Relaxed structures from a DFT study of Pt on Si's site at the Frank partial of interstitial type in Si (Fd-3m)

They can include metastable forms and reference structures, such as a clean host or a free molecule. Learned potentials proposed many of the starting structures, and made any amorphous part.

The defect in the dipole's cell (PtSi623, charge -1, net moment 1 μB), relaxed in r2SCAN:
624
Lattice="20.0514 -20.3168 -0.0005 20.2121 20.3168 -0.0013 0 0 15.3992" pbc="T T T"
Si 25.354 -12.399 0.017
Si 18.648 -9.763 0.019
Si 14.117 -9.165 0.008
Si 20.896 -9.015 0.036
Si 14.139 -6.772 0.044
Si 25.567 6.792 0.044
Si 18.798 9.02 0.036
Si 25.58 9.184 0.004
Si 21.046 9.771 0.017
Si 14.331 12.398 0.017
Si 25.37 -10.058 0.051
Si 27.654 -9.533 0.089
Si 27.655 -7.157 0.1
Si 20.925 -6.664 0.072
Si 29.927 -6.609 0.084
Si 23.203 -5.978 0.089
Si 16.374 -5.899 0.066
Si 29.928 -4.239 0.128
Si 23.252 -3.604 0.122
Si 16.392 -3.518 0.114
Si 25.535 -2.904 0.149
Si 11.803 -2.813 0.12
Si 18.672 -2.738 0.121
Si 21.05 2.749 0.122
Si 27.889 2.78 0.11
Si 23.329 3.529 0.115
Si 16.457 3.602 0.134
Si 23.335 5.911 0.064
Si 16.498 5.978 0.094
Si 9.778 6.557 0.125
Si 18.777 6.668 0.074
Si 12.043 7.137 0.111
Si 12.038 9.517 0.09
Si 14.321 10.054 0.052
Si 25.5 -0.485 0.234
Si 18.727 -0.366 0.186
Si 21.007 0.376 0.184
Si 14.17 2.892 0.162
Si 9.758 4.161 0.173
Si 14.181 0.471 0.276
Si 11.919 -0.297 0.425
Si 27.746 0.227 0.445
Si 8.296 -1.338 1.475
Si 6.008 -1.135 1.602
Si 31.261 1.307 1.553
Si 33.646 -1.117 1.726
Si 5.949 1.126 1.659
Si 33.574 1.142 1.657
Si 3.838 1.954 1.746
Si 37.796 1.976 1.747
Si 22.076 18.35 1.739
Si 19.732 -19.148 1.761
Si 17.552 -15.998 1.848
Si 6.384 -4.764 1.844
Si 8.504 -3.633 1.842
Si 35.775 -1.937 1.774
Si 22.124 16.009 1.839
Si 19.927 19.158 1.762
Si 24.115 -16.063 1.873
Si 19.747 -15.207 1.862
Si 26.441 -13.255 1.941
Si 13.072 -13.213 1.878
Si 19.75 -12.875 1.902
Si 15.257 -12.235 1.896
Si 21.985 -12.148 1.92
Si 15.273 -9.876 1.93
Si 10.81 -9.571 1.897
Si 17.503 -9.019 1.948
Si 10.858 -7.192 1.891
Si 33.317 -4.731 1.893
Si 35.609 -4.245 1.871
Si 31.16 3.631 1.855
Si 6.36 4.737 1.898
Si 33.284 4.774 1.854
Si 28.842 7.218 1.893
Si 22.196 9.032 1.945
Si 28.887 9.596 1.894
Si 24.423 9.894 1.926
Si 17.701 12.154 1.918
Si 24.429 12.25 1.889
Si 19.935 12.885 1.898
Si 26.613 13.227 1.869
Si 13.243 13.258 1.94
Si 19.93 15.216 1.858
Si 28.74 -10.446 2.02
Si 22.01 -9.814 1.958
Si 24.284 -9.189 1.977
Si 30.995 -7.505 2.021
Si 24.315 -6.827 2.007
Si 17.526 -6.656 1.986
Si 26.593 -6.21 2.025
Si 12.981 -6.031 1.972
Si 19.79 -5.881 2.001
Si 26.68 -3.811 2.038
Si 12.973 -3.594 2.035
Si 19.83 -3.516 2.041
Si 28.948 -3.124 1.995
Si 15.235 -2.737 2.046
Si 24.497 2.745 2.042
Si 19.893 3.528 2.042
Si 26.758 3.61 2.032
Si 19.921 5.892 2.002
Si 26.725 6.046 1.97
Si 13.11 6.203 2.04
Si 22.183 6.669 1.984
Si 15.39 6.825 2.016
Si 8.694 7.492 2.035
Si 15.409 9.189 1.98
Si 17.684 9.818 1.958
Si 10.956 10.436 2.019
Si 22.122 -2.787 2.053
Si 22.161 -0.409 2.117
Si 17.583 0.42 2.118
Si 17.604 2.797 2.061
Si 10.793 3.154 2.133
Si 13.073 3.797 2.078
Si 15.314 -0.341 2.173
Si 24.439 0.344 2.158
Pt 28.847 -0.771 2.348
Si 10.878 0.716 2.426
Si 8.825 -0.068 3.337
Si 5.027 -1.925 3.549
Si 30.725 0.099 3.478
Si 7.15 1.595 3.579
Si 34.627 1.937 3.568
Si 20.748 -18.344 3.689
Si 32.447 -1.574 3.661
Si 2.871 -1.158 3.654
Si 36.82 -1.143 3.677
Si 2.836 1.155 3.67
Si 36.784 1.171 3.659
Si 18.909 18.355 3.688
Si 20.826 -16.002 3.782
Si 23.044 -15.265 3.801
Si 16.456 -15.229 3.777
Si 23.077 -12.951 3.842
Si 16.428 -12.906 3.816
Si 18.642 -12.098 3.83
Si 11.959 -10.224 3.824
Si 9.709 -6.537 3.806
Si 5.179 -4.213 3.759
Si 9.729 -4.147 3.79
Si 32.228 -3.877 3.815
Si 7.444 3.88 3.82
Si 29.982 4.206 3.813
Si 34.498 4.23 3.767
Si 29.994 6.583 3.815
Si 32.127 7.732 3.807
Si 27.742 10.255 3.82
Si 21.048 12.113 3.826
Si 27.785 12.619 3.799
Si 23.26 12.924 3.81
Si 16.609 12.959 3.839
Si 23.222 15.245 3.769
Si 16.634 15.274 3.797
Si 18.85 16.012 3.778
Si 25.357 -12.395 3.867
Si 25.375 -10.052 3.9
Si 18.654 -9.756 3.869
Si 27.659 -9.523 3.942
Si 14.12 -9.161 3.858
Si 20.904 -9.005 3.885
Si 27.659 -7.143 3.948
Si 14.14 -6.769 3.894
Si 20.939 -6.652 3.921
Si 23.221 -5.961 3.933
Si 16.376 -5.897 3.915
Si 29.91 -4.154 3.94
Si 23.336 5.912 3.911
Si 16.498 5.978 3.943
Si 18.777 6.668 3.923
Si 25.568 6.793 3.89
Si 18.798 9.02 3.885
Si 25.581 9.185 3.853
Si 12.037 9.519 3.942
Si 21.047 9.772 3.866
Si 14.32 10.055 3.902
Si 14.33 12.4 3.865
Si 29.919 -6.551 3.957
Si 23.292 -3.579 3.965
Si 16.393 -3.517 3.963
Si 25.595 -2.878 3.965
Si 11.803 -2.812 3.97
Si 18.674 -2.737 3.969
Si 25.703 -0.453 4.048
Si 18.73 -0.366 4.033
Si 21.011 0.376 4.027
Si 21.053 2.749 3.969
Si 14.17 2.892 4.012
Si 27.927 2.898 4.003
Si 23.333 3.53 3.956
Si 16.457 3.602 3.983
Si 9.758 4.162 4.023
Si 9.777 6.558 3.976
Si 12.042 7.138 3.962
Si 14.181 0.471 4.125
Si 28.027 0.42 4.193
Si 11.918 -0.296 4.275
Si 8.294 -1.337 5.325
Si 31.412 1.387 5.38
Si 6.006 -1.135 5.452
Si 33.719 -1.11 5.545
Si 5.947 1.126 5.509
Si 33.688 1.154 5.491
Si 19.733 -19.146 5.609
Si 35.828 -1.947 5.605
Si 3.836 1.955 5.595
Si 37.797 1.979 5.594
Si 22.075 18.352 5.588
Si 19.926 19.159 5.608
Si 24.115 -16.063 5.723
Si 17.554 -15.995 5.696
Si 19.75 -15.204 5.711
Si 13.086 -13.197 5.729
Si 15.268 -12.225 5.746
Si 10.811 -9.568 5.748
Si 10.858 -7.19 5.742
Si 6.384 -4.764 5.693
Si 33.318 -4.731 5.741
Si 35.615 -4.248 5.719
Si 8.503 -3.632 5.692
Si 31.199 3.68 5.718
Si 6.36 4.738 5.748
Si 33.314 4.796 5.709
Si 28.84 7.228 5.749
Si 28.886 9.603 5.749
Si 24.429 12.251 5.738
Si 19.936 12.885 5.747
Si 26.613 13.228 5.719
Si 19.93 15.216 5.706
Si 22.124 16.01 5.688
Si 26.442 -13.254 5.791
Si 19.754 -12.872 5.751
Si 21.989 -12.143 5.769
Si 15.279 -9.868 5.78
Si 22.016 -9.807 5.807
Si 24.291 -9.178 5.827
Si 17.508 -9.013 5.797
Si 17.53 -6.651 5.835
Si 12.982 -6.03 5.822
Si 19.795 -5.876 5.848
Si 26.715 6.075 5.833
Si 22.183 6.669 5.832
Si 22.196 9.032 5.794
Si 15.409 9.189 5.829
Si 17.684 9.819 5.807
Si 24.423 9.894 5.775
Si 17.702 12.155 5.767
Si 13.246 13.259 5.79
Si 28.741 -10.443 5.87
Si 30.996 -7.495 5.867
Si 24.321 -6.812 5.857
Si 26.602 -6.192 5.875
Si 26.651 -3.78 5.901
Si 12.973 -3.594 5.884
Si 19.838 -3.511 5.885
Si 28.924 -3.119 5.928
Si 22.134 -2.782 5.891
Si 15.236 -2.737 5.895
Si 22.198 -0.405 5.935
Si 17.605 2.797 5.909
Si 24.494 2.754 5.886
Si 19.894 3.528 5.888
Si 26.733 3.652 5.898
Si 13.073 3.796 5.927
Si 19.921 5.892 5.85
Si 13.109 6.204 5.89
Si 15.39 6.825 5.865
Si 8.695 7.494 5.885
Si 10.956 10.442 5.869
Si 15.314 -0.342 6.021
Si 17.584 0.42 5.963
Si 24.496 0.35 5.954
Si 10.793 3.153 5.983
Si 28.838 -0.662 6.27
Si 10.876 0.716 6.276
Si 8.822 -0.068 7.188
Si 30.875 0.096 7.229
Si 5.026 -1.924 7.399
Si 7.146 1.595 7.429
Si 34.658 1.945 7.433
Si 20.747 -18.344 7.54
Si 32.539 -1.576 7.474
Si 2.869 -1.158 7.504
Si 36.83 -1.143 7.529
Si 2.834 1.155 7.52
Si 36.807 1.171 7.519
Si 18.917 18.355 7.541
Si 20.826 -16.001 7.632
Si 16.467 -15.225 7.63
Si 5.178 -4.213 7.609
Si 9.728 -4.146 7.64
Si 34.513 4.236 7.624
Si 23.222 15.246 7.618
Si 16.637 15.273 7.647
Si 18.853 16.012 7.627
Si 23.044 -15.264 7.65
Si 16.433 -12.903 7.667
Si 23.078 -12.949 7.691
Si 25.358 -12.392 7.716
Si 18.645 -12.097 7.681
Si 11.957 -10.227 7.674
Si 25.376 -10.048 7.75
Si 18.654 -9.756 7.719
Si 14.12 -9.162 7.708
Si 20.903 -9.007 7.735
Si 14.14 -6.77 7.743
Si 9.709 -6.536 7.657
Si 32.247 -3.867 7.666
Si 7.443 3.88 7.67
Si 29.967 4.182 7.658
Si 29.987 6.57 7.665
Si 25.56 6.808 7.75
Si 32.124 7.726 7.657
Si 18.799 9.02 7.734
Si 25.576 9.195 7.709
Si 21.047 9.772 7.715
Si 27.74 10.259 7.674
Si 21.049 12.113 7.676
Si 14.332 12.399 7.714
Si 27.784 12.622 7.65
Si 23.26 12.924 7.659
Si 16.611 12.958 7.689
Si 27.661 -9.518 7.79
Si 27.659 -7.134 7.799
Si 20.933 -6.655 7.771
Si 29.921 -6.547 7.805
Si 23.212 -5.966 7.786
Si 16.377 -5.897 7.763
Si 29.933 -4.143 7.832
Si 23.263 -3.589 7.82
Si 16.395 -3.517 7.811
Si 25.551 -2.879 7.838
Si 11.803 -2.813 7.819
Si 18.677 -2.737 7.814
Si 21.05 2.75 7.816
Si 27.897 2.844 7.825
Si 23.328 3.529 7.804
Si 16.457 3.601 7.831
Si 23.333 5.913 7.761
Si 16.498 5.977 7.792
Si 9.777 6.558 7.825
Si 18.777 6.668 7.772
Si 12.042 7.138 7.811
Si 12.038 9.52 7.79
Si 14.321 10.055 7.752
Si 18.741 -0.365 7.871
Si 21.028 0.376 7.857
Si 14.17 2.89 7.86
Si 9.757 4.161 7.873
Si 25.545 -0.454 7.954
Si 14.18 0.47 7.972
Si 11.917 -0.297 8.124
Si 27.797 0.321 8.124
Si 8.291 -1.337 9.176
Si 31.391 1.358 9.213
Si 6.002 -1.135 9.303
Si 33.676 1.154 9.336
Si 33.734 -1.108 9.403
Si 5.944 1.126 9.36
Si 3.832 1.954 9.448
Si 22.076 18.351 9.441
Si 19.739 -19.147 9.466
Si 17.558 -15.995 9.55
Si 6.383 -4.762 9.544
Si 8.503 -3.632 9.543
Si 35.84 -1.945 9.46
Si 37.806 1.979 9.456
Si 22.125 16.01 9.538
Si 19.927 19.159 9.464
Si 24.114 -16.063 9.573
Si 19.753 -15.204 9.563
Si 26.441 -13.253 9.64
Si 13.081 -13.205 9.579
Si 19.754 -12.872 9.602
Si 15.264 -12.23 9.596
Si 21.989 -12.144 9.62
Si 15.276 -9.873 9.629
Si 10.81 -9.57 9.598
Si 17.504 -9.017 9.647
Si 10.858 -7.191 9.591
Si 33.326 -4.731 9.594
Si 35.62 -4.246 9.571
Si 31.188 3.657 9.558
Si 6.359 4.738 9.598
Si 33.306 4.786 9.557
Si 28.839 7.222 9.598
Si 22.194 9.033 9.644
Si 28.886 9.6 9.597
Si 24.419 9.9 9.629
Si 17.703 12.153 9.617
Si 24.427 12.256 9.591
Si 19.937 12.884 9.597
Si 26.611 13.23 9.571
Si 13.25 13.259 9.639
Si 19.931 15.216 9.556
Si 28.741 -10.442 9.719
Si 22.013 -9.809 9.657
Si 24.289 -9.181 9.677
Si 30.998 -7.491 9.717
Si 24.314 -6.817 9.708
Si 17.525 -6.655 9.685
Si 26.594 -6.199 9.729
Si 12.982 -6.031 9.671
Si 19.788 -5.881 9.699
Si 12.974 -3.594 9.733
Si 19.824 -3.517 9.737
Si 22.113 -2.787 9.749
Si 15.237 -2.737 9.743
Si 24.474 2.751 9.741
Si 19.891 3.527 9.737
Si 26.731 3.62 9.738
Si 19.919 5.892 9.7
Si 26.717 6.057 9.674
Si 13.111 6.199 9.737
Si 22.18 6.669 9.682
Si 15.391 6.823 9.714
Si 8.694 7.495 9.734
Si 15.411 9.187 9.678
Si 17.685 9.817 9.656
Si 10.956 10.444 9.715
Si 26.631 -3.79 9.759
Si 28.909 -3.146 9.806
Si 22.137 -0.409 9.805
Si 17.587 0.419 9.805
Si 24.4 0.353 9.848
Si 17.603 2.796 9.758
Si 10.794 3.152 9.832
Si 13.075 3.794 9.775
Si 15.317 -0.342 9.866
Si 28.817 -0.706 10.117
Si 10.879 0.715 10.125
Si 8.824 -0.068 11.036
Si 30.852 0.082 11.07
Si 5.022 -1.923 11.252
Si 32.525 -1.583 11.316
Si 7.149 1.595 11.277
Si 34.637 1.938 11.289
Si 20.743 -18.345 11.4
Si 2.865 -1.158 11.359
Si 36.829 -1.143 11.389
Si 2.831 1.155 11.376
Si 36.793 1.171 11.37
Si 18.915 18.355 11.396
Si 20.826 -16.003 11.484
Si 23.043 -15.265 11.501
Si 16.461 -15.23 11.48
Si 23.076 -12.952 11.542
Si 16.429 -12.907 11.517
Si 18.642 -12.1 11.531
Si 11.956 -10.231 11.523
Si 9.709 -6.537 11.506
Si 5.177 -4.212 11.46
Si 9.729 -4.147 11.49
Si 32.245 -3.875 11.516
Si 7.444 3.879 11.519
Si 29.963 4.168 11.503
Si 34.504 4.231 11.475
Si 29.986 6.559 11.512
Si 32.121 7.721 11.506
Si 27.74 10.256 11.522
Si 21.048 12.113 11.527
Si 27.784 12.62 11.499
Si 23.259 12.926 11.512
Si 16.613 12.957 11.539
Si 23.22 15.247 11.471
Si 16.64 15.272 11.498
Si 18.855 16.012 11.478
Si 25.357 -12.395 11.566
Si 25.373 -10.052 11.6
Si 18.65 -9.759 11.569
Si 27.659 -9.524 11.64
Si 14.117 -9.165 11.557
Si 20.899 -9.011 11.585
Si 14.138 -6.772 11.593
Si 20.927 -6.66 11.621
Si 23.206 -5.972 11.637
Si 16.373 -5.9 11.614
Si 23.33 5.914 11.612
Si 16.498 5.977 11.643
Si 18.777 6.667 11.623
Si 25.561 6.796 11.594
Si 18.798 9.019 11.585
Si 25.578 9.188 11.554
Si 12.041 9.512 11.632
Si 21.046 9.771 11.567
Si 14.323 10.052 11.6
Si 14.336 12.396 11.563
Si 27.655 -7.142 11.651
Si 29.92 -6.562 11.658
Si 29.932 -4.162 11.699
Si 23.251 -3.595 11.673
Si 16.389 -3.519 11.662
Si 25.536 -2.888 11.695
Si 11.805 -2.813 11.669
Si 18.668 -2.74 11.667
Si 18.715 -0.367 11.728
Si 20.987 0.376 11.721
Si 21.041 2.749 11.668
Si 27.89 2.829 11.673
Si 14.171 2.891 11.71
Si 23.318 3.532 11.659
Si 16.459 3.6 11.682
Si 9.758 4.16 11.722
Si 9.778 6.556 11.674
Si 12.044 7.133 11.656
Si 25.52 -0.463 11.802
Si 14.185 0.47 11.822
Si 11.921 -0.297 11.973
Si 27.776 0.305 11.962
Si 8.295 -1.338 13.024
Si 31.355 1.342 13.073
Si 6.007 -1.135 13.152
Si 5.95 1.126 13.209
Si 33.644 1.147 13.188
Si 19.72 -19.147 13.321
Si 35.818 -1.944 13.312
Si 33.705 -1.116 13.261
Si 3.839 1.954 13.296
Si 37.78 1.975 13.315
Si 22.068 18.352 13.296
Si 19.916 19.158 13.323
Si 24.114 -16.064 13.423
Si 17.551 -15.999 13.401
Si 19.747 -15.207 13.413
Si 13.077 -13.209 13.428
Si 15.26 -12.233 13.445
Si 10.809 -9.572 13.447
Si 10.858 -7.193 13.441
Si 6.384 -4.763 13.393
Si 33.327 -4.737 13.443
Si 35.619 -4.248 13.419
Si 8.504 -3.633 13.392
Si 31.179 3.647 13.408
Si 6.359 4.736 13.447
Si 33.297 4.781 13.407
Si 28.839 7.215 13.446
Si 28.886 9.594 13.445
Si 24.429 12.251 13.439
Si 19.935 12.885 13.449
Si 26.612 13.229 13.419
Si 19.93 15.217 13.409
Si 22.123 16.011 13.39
Si 26.441 -13.256 13.49
Si 19.75 -12.876 13.452
Si 21.985 -12.148 13.47
Si 15.273 -9.875 13.479
Si 22.009 -9.813 13.507
Si 24.285 -9.188 13.527
Si 17.502 -9.02 13.497
Si 17.523 -6.658 13.535
Si 12.981 -6.032 13.522
Si 26.717 6.049 13.519
Si 22.182 6.669 13.535
Si 22.195 9.032 13.495
Si 15.409 9.188 13.529
Si 17.684 9.818 13.507
Si 24.422 9.894 13.477
Si 17.701 12.154 13.469
Si 13.25 13.252 13.486
Si 28.741 -10.449 13.568
Si 31.005 -7.525 13.555
Si 24.309 -6.825 13.559
Si 26.589 -6.21 13.58
Si 19.785 -5.884 13.55
Si 26.626 -3.803 13.609
Si 12.973 -3.595 13.584
Si 19.82 -3.52 13.588
Si 22.107 -2.791 13.602
Si 15.235 -2.737 13.596
Si 24.473 2.747 13.589
Si 17.603 2.797 13.611
Si 19.892 3.527 13.593
Si 26.73 3.613 13.591
Si 13.074 3.796 13.626
Si 19.92 5.892 13.552
Si 13.11 6.203 13.588
Si 15.39 6.824 13.564
Si 8.694 7.49 13.583
Si 10.96 10.422 13.557
Si 28.904 -3.165 13.661
Si 22.123 -0.413 13.651
Si 15.313 -0.342 13.722
Si 24.382 0.349 13.693
Si 17.582 0.42 13.667
Si 10.794 3.153 13.682
Si 28.767 -0.726 13.968
Si 10.88 0.715 13.974
Si 8.826 -0.069 14.886
Si 30.796 0.059 14.931
Si 5.028 -1.925 15.099
Si 7.152 1.595 15.128
Si 20.749 -18.345 15.242
Si 32.483 -1.595 15.172
Si 2.873 -1.158 15.206
Si 36.798 -1.146 15.248
Si 2.837 1.155 15.22
Si 36.756 1.168 15.229
Si 34.588 1.926 15.156
Si 20.825 -16.003 15.333
Si 16.453 -15.234 15.33
Si 5.179 -4.213 15.309
Si 9.729 -4.148 15.34
Si 29.945 4.158 15.349
Si 34.494 4.224 15.325
Si 27.784 12.618 15.348
Si 23.222 15.245 15.319
Si 18.85 16.013 15.329
Si 18.893 18.357 15.252
Si 23.042 -15.267 15.35
Si 23.074 -12.954 15.391
Si 16.424 -12.911 15.367
Si 18.637 -12.104 15.381
Si 11.956 -10.232 15.373
Si 9.709 -6.538 15.355
Si 32.23 -3.893 15.357
Si 7.444 3.88 15.369
Si 29.987 6.551 15.359
Si 32.118 7.72 15.354
Si 27.741 10.255 15.37
Si 21.048 12.113 15.377
Si 23.26 12.924 15.36
Si 16.609 12.959 15.391
Si 16.635 15.274 15.35
